Relaxed surfaces of Sn3Ti4C4Ta2 (P-6m2)

Miller indices refer to the conventional cell with roughly a = 3.2 Å, c = 21.6 Å. A slab's termination, or an adsorbate's site, needn't be the most stable one. Unless it was free, the lattice is the bulk crystal's, which may come from another functional.

A (0001) slab (4 C, 3 Sn, 2 Ta and 4 Ti atoms), relaxed in r2SCAN:
13
Lattice="3.1765 0 0 -1.5882 2.7509 0 0 0 33.5359" pbc="T T F"
Sn 0 0 7.241
Ti 1.588 0.917 9.744
C 0 1.834 10.785
Ta 0 0 12.103
C 1.588 0.917 13.405
Ti 0 1.834 14.456
Sn 0 0 16.768
Ti 0 1.834 19.08
C 1.588 0.917 20.131
Ta 0 0 21.433
C 0 1.834 22.751
Ti 1.588 0.917 23.792
Sn 0 0 26.295

A (0001) slab with CO added as an adsorbate (17 C, 1 O, 12 Sn, 8 Ta and 16 Ti atoms), relaxed in r2SCAN with the first 28 atoms held:
54
Lattice="6.3529 0 0 -3.1765 5.5018 0 0 0 33.5359" pbc="T T F"
Sn 0 0 5.991
Sn 3.176 0 5.991
Sn -1.588 2.751 5.991
Sn 1.588 2.751 5.991
Ti 1.588 0.917 8.494
Ti 4.765 0.917 8.494
Ti 0 3.668 8.494
Ti 3.176 3.668 8.494
C 0 1.834 9.535
C 3.176 1.834 9.535
C -1.588 4.585 9.535
C 1.588 4.585 9.535
Ta 0 0 10.853
Ta 3.176 0 10.853
Ta -1.588 2.751 10.853
Ta 1.588 2.751 10.853
C 1.588 0.917 12.155
C 4.765 0.917 12.155
C 0 3.668 12.155
C 3.176 3.668 12.155
Ti 0 1.834 13.206
Ti 3.176 1.834 13.206
Ti -1.588 4.585 13.206
Ti 1.588 4.585 13.206
Sn 0 0 15.518
Sn 3.176 0 15.518
Sn -1.588 2.751 15.518
Sn 1.588 2.751 15.518
Ti 0 1.834 17.843
Ti 3.177 1.834 17.843
Ti -1.588 4.585 17.843
Ti 1.589 4.585 17.843
C 1.589 0.917 18.891
C 4.765 0.917 18.891
C 0 3.668 18.891
C 3.177 3.668 18.891
Ta 0 0.001 20.193
Ta 3.177 0 20.194
Ta -1.587 2.752 20.194
Ta 1.588 2.752 20.194
C 0.001 1.834 21.513
C 3.177 1.835 21.507
C -1.588 4.585 21.511
C 1.589 4.585 21.511
Ti 3.177 3.666 22.547
Ti 1.593 0.918 22.55
Ti 4.762 0.919 22.552
Ti 0 3.67 22.556
Sn 0.005 0 24.97
Sn 3.182 0.001 25.115
Sn 1.586 2.751 25.051
Sn 4.758 2.754 25.061
C 2.916 5.387 28.674
O -0.315 0.941 29.064
